Relaxed point defects in CoP3 (Im-3)

Each is one defect in a periodic cell, named by the atoms that it adds and removes. Nearby atoms may have rearranged, and its site needn't be the most stable one. Unless it was free, the lattice is the bulk crystal's, which may come from another functional.

One interstitial Ag atom (AgCo16P48), relaxed in r2SCAN with the lattice free:
65
Lattice="-7.7075 -7.7075 0 0 7.7075 7.7075 -7.7075 0 -7.7075" pbc="T T T"
P -11.554 -4.976 -6.562
P -11.554 -2.733 -6.562
Co -13.483 -5.783 -5.783
Co -9.626 -1.926 -5.783
P -14.262 -3.854 -4.976
P -8.847 -3.854 -4.976
P -7.7 -1.121 -5.026
P -7.701 1.12 -5.026
P -12.675 -6.562 -3.855
P -10.433 -6.562 -3.855
Ag -11.554 -3.854 -3.855
P -12.675 -1.147 -3.855
P -10.433 -1.147 -3.855
P -14.262 -3.854 -2.734
P -8.847 -3.854 -2.734
P -7.7 -1.121 -2.684
P -7.701 1.12 -2.684
Co -9.626 -5.783 -1.926
Co -13.483 -1.926 -1.926
Co -9.626 -1.926 -1.926
Co -5.772 -1.929 -1.93
Co -9.629 1.928 -1.93
Co -5.775 1.925 -1.926
P -11.554 -4.976 -1.147
P -11.554 -2.733 -1.147
P -12.725 0 -1.121
P -10.383 0 -1.121
P -5.017 -0.001 -1.121
P -2.676 -0.001 -1.121
P -8.821 -5.025 0
P -6.58 -5.025 -0.002
P -8.821 -2.684 0
P -6.58 -2.684 -0.002
P -8.821 2.682 -0.002
P -6.58 2.682 0
P -8.821 5.024 -0.002
P -6.58 5.024 0
P -12.725 -0.001 1.119
P -10.383 -0.001 1.119
P -5.017 0 1.119
P -2.676 0 1.119
P -3.847 2.732 1.19
P -3.847 4.974 1.19
Co -9.629 -1.929 1.927
Co -5.775 -1.926 1.924
Co -9.626 1.925 1.924
Co -5.772 1.928 1.927
Co -1.921 1.928 1.927
Co -5.772 5.778 1.927
P -7.701 -1.121 2.682
P -7.7 1.12 2.682
P -6.509 3.853 2.732
P -1.184 3.853 2.732
P -4.968 1.191 3.853
P -2.726 1.191 3.853
P -4.968 6.515 3.853
P -2.726 6.515 3.853
P -7.701 -1.121 5.023
P -7.7 1.12 5.023
P -6.509 3.853 4.974
P -1.184 3.853 4.974
Co -5.772 1.928 5.778
Co -1.921 5.778 5.778
P -3.847 2.732 6.515
P -3.847 4.974 6.515
